Relaxed surfaces of InAsS4 (I-4)

Miller indices refer to the conventional cell with roughly a = 5.9 Å, c = 9.4 Å. A slab's termination, or an adsorbate's site, needn't be the most stable one. Unless it was free, the lattice is the bulk crystal's, which may come from another functional.

A (121) slab (5 As, 5 In and 20 S atoms), relaxed in r2SCAN+rVV10 with the first 11 atoms held:
30
Lattice="6.1664 0 0 1.7462 10.0016 0 0 0 26.4344" pbc="T T F"
S 4.071 0.975 10.947
As 5.721 5.231 11.476
S 3.644 4.724 11.883
In 5.275 8.836 12.091
S 2.959 8.098 12.616
S 0.767 1.543 12.916
S 6.709 5.393 13.408
As 2.192 9.649 13.936
S 6.282 9.142 14.344
In 6.166 3.252 14.551
S 3.85 2.515 15.076
S 5.723 9.152 7.783
S 3.434 2.655 8.013
S 2.878 6.392 8.065
In 1.705 8.281 8.916
As 3.126 0.742 9.006
S 0.943 0.529 9.23
In 2.649 4.482 9.564
S 6.489 3.73 10.126
S 5.825 7.156 10.349
S 3.278 9.733 15.797
S 3.827 5.814 16.314
As 3.117 3.779 16.678
S 0.953 3.563 16.834
In 2.67 7.832 17.378
S 6.405 7.664 17.711
S 4.688 0.995 17.83
S 4.168 2.814 18.539
As 5.855 9.177 19.271
S 3.669 8.841 19.387

A (001) slab (8 As, 8 In and 32 S atoms), relaxed in r2SCAN+rVV10:
48
Lattice="8.0657 0 0 0 8.0657 0 0 0 32.9991" pbc="T T F"
S 5.977 0.171 8.004
S 1.858 0.914 8.142
As 7.353 6.586 8.074
S 2.074 2.985 8.167
S 6.165 4.77 8.377
In 3.857 0.192 9.395
In 0.087 3.64 9.449
S 3.757 5.988 10.437
S 0.078 5.937 10.626
S 4.218 2.323 10.659
S 7.828 1.625 10.816
As 2.009 6.102 11.724
As 5.97 1.975 11.873
S 1.859 4.265 12.886
S 2.11 7.917 12.904
S 6.216 3.803 13.042
S 5.749 0.155 13.056
In 4.007 4.045 14.137
In 7.989 8.06 14.123
S 3.789 1.851 15.298
S 0.14 2.187 15.285
S 7.839 5.889 15.319
S 4.156 6.207 15.347
As 1.961 2.015 16.459
As 6.006 6.055 16.485
S 1.8 0.178 17.623
S 2.119 3.862 17.601
S 5.842 4.229 17.65
S 6.177 7.879 17.657
In 3.979 0.03 18.81
In 8.03 4.012 18.818
S 7.788 1.801 19.908
S 4.141 2.268 19.884
S 3.835 5.911 20.035
S 0.184 6.161 20.064
As 5.957 2.046 21.072
As 2.023 6.013 21.22
S 5.608 0.19 22.133
S 6.306 3.8 22.283
S 1.86 7.942 22.322
S 1.91 4.263 22.506
In 7.627 7.933 23.495
In 4.178 4.165 23.551
S 0.689 1.857 24.568
S 6.972 5.946 24.776
S 4.901 6.163 24.804
As 2.505 0.67 24.875
S 4.156 2.046 24.944

A (121) slab (5 As, 5 In and 20 S atoms), relaxed in r2SCAN+rVV10 with the first 13 atoms held:
30
Lattice="6.1664 0 0 1.7462 10.0016 0 0 0 27.9586" pbc="T T F"
As 5.721 5.231 11.476
S 3.644 4.724 11.883
In 5.275 8.836 12.091
S 2.959 8.098 12.616
S 0.767 1.543 12.916
S 6.709 5.393 13.408
As 2.192 9.649 13.936
S 6.282 9.142 14.344
In 6.166 3.252 14.551
S 3.85 2.515 15.076
S 3.405 5.961 15.376
S 3.18 9.811 15.868
As 3.083 4.065 16.396
In 6.059 1.301 6.831
S 5.977 9.203 7.441
S 3.239 2.569 7.947
As 3.037 0.442 8.627
S 2.769 9.888 8.929
S 6.433 3.651 10.11
In 2.708 3.162 10.291
S 6.001 7.113 10.422
S 3.965 0.884 10.69
S 0.995 3.642 16.773
In 2.544 7.67 17.068
As 5.468 9.246 17.924
S 6.503 7.242 17.951
S 4.056 3.87 18.511
S 5.201 2.182 18.654
S 3.736 8.441 19.059
S 4.322 0.662 19.684

A (101) slab (6 As, 6 In and 24 S atoms), relaxed in r2SCAN+rVV10 with the first 12 atoms held:
36
Lattice="6.1664 0 0 0.8913 10.1137 0 0 0 27.932" pbc="T T F"
S 6.291 4.878 12.036
S 3.653 9.935 12.036
S 3.207 3 13.48
S 6.736 8.057 13.48
In 0.891 3.681 14.076
In 4.42 8.738 14.076
S 6.051 1.559 14.894
S 3.414 6.616 14.894
As 3.974 2.073 15.293
As 1.337 7.13 15.293
S 2.986 0.23 15.896
S 6.515 5.287 15.896
S 4.406 2.576 7.044
S 4.717 4.569 7.286
S 1.355 6.887 8.425
S 3.825 9.599 8.489
In 3.218 5.379 9.094
In 3.996 1.539 9.293
S 1.139 7.971 10.146
As 0.342 3.579 10.256
As 3.286 8.61 10.369
S 2.662 3.359 10.452
S 5.94 1.494 10.802
S 4.4 6.794 10.768
S 3.661 3.495 16.903
S 1.016 8.556 16.894
S 0.592 1.567 18.333
S 4.105 6.614 18.352
In 4.452 2.247 18.913
In 1.794 7.299 18.911
S 3.418 0.112 19.662
S 0.759 5.177 19.691
As 1.38 0.714 20.243
As 4.882 5.766 20.269
S 3.981 3.806 20.76
S 1.357 8.878 20.751

A (211) slab (5 As, 5 In and 20 S atoms), relaxed in r2SCAN+rVV10 with the first 11 atoms held:
30
Lattice="6.1664 0 0 -1.7462 10.0016 0 0 0 26.2164" pbc="T T F"
S 3.414 8.546 11.567
As 1.337 9.188 11.665
S 3.207 4.698 12.091
In 0.891 5.584 12.281
S 2.762 1.219 12.376
S 0.349 7.872 13.089
S -0.115 4.128 14.027
As 3.974 4.771 14.126
S 5.845 0.281 14.551
In 3.529 1.166 14.741
S 3.653 6.802 14.836
S -0.309 3.805 7.065
S 3.922 8.646 7.416
S 2.74 7.054 7.954
In 4.065 5.066 8.324
S 2.723 3.014 8.989
As 0.625 3.505 9.012
S 0.604 9.105 9.624
In 4.347 9.727 9.605
S 0.138 5.516 9.842
S 5.705 2.127 10.293
S 2.901 3.46 15.461
S 0.746 9.826 16.543
As 0.412 0.503 16.627
S 0.678 6.356 17.133
In 4.338 6.762 17.22
S -0.01 2.423 17.445
S 3.872 9.062 18.015
As 1.184 4.823 18.559
S 3.348 4.995 18.702
